Relaxed crystal structures

Cu12ZrV4Se16 (I-43m), relaxed in r2SCAN:
{"group": "I-43m", "cell": {"a": 11.29}, "sites": [["Zr", "2a", 0, 0, 0], ["V", "8c", 0.2522, 0.2522, 0.2522], ["Cu", "24g", 0.2541, 0.2541, -0.0027], ["Se", "8c", 0.1305, 0.1305, 0.1305], ["Se", "24g", 0.3719, 0.3719, 0.1284]]}

Na2CuCoSe2 (Pmma), relaxed in r2SCAN:
{"group": "Pmma", "cell": {"a": 5.48, "b": 5.879, "c": 13.776}, "sites": [["Na", "2e", 0.25, 0, 0.163], ["Na", "2e", 0.25, 0, 0.6796], ["Na", "2f", 0.25, 0.5, 0.3384], ["Na", "2f", 0.25, 0.5, 0.823], ["Cu", "4g", 0, 0.271, 0], ["Co", "4h", 0, 0.213, 0.5], ["Se", "2e", 0.25, 0, 0.3808], ["Se", "2e", 0.25, 0, 0.8949], ["Se", "2f", 0.25, 0.5, 0.1176], ["Se", "2f", 0.25, 0.5, 0.5991]]}

Co3Cu2H3 (I4/mmm), relaxed in r2SCAN:
{"group": "I4/mmm", "cell": {"a": 2.629, "c": 18.345}, "sites": [["Co", "2a", 0, 0, 0], ["Co", "4e", 0, 0, 0.3956], ["Cu", "4e", 0, 0, 0.2048], ["H", "2b", 0, 0, 0.5], ["H", "4e", 0, 0, 0.1014]]}

Co3Pd2Cu4H5 (I4/mmm), relaxed in r2SCAN:
{"group": "I4/mmm", "cell": {"a": 2.72, "c": 33.228}, "sites": [["Co", "2a", 0, 0, 0], ["Co", "4e", 0, 0, 0.4448], ["Pd", "4e", 0, 0, 0.121], ["Cu", "4e", 0, 0, 0.321], ["Cu", "4e", 0, 0, 0.2265], ["H", "2b", 0, 0, 0.5], ["H", "4e", 0, 0, 0.0539], ["H", "4e", 0, 0, 0.3809]]}
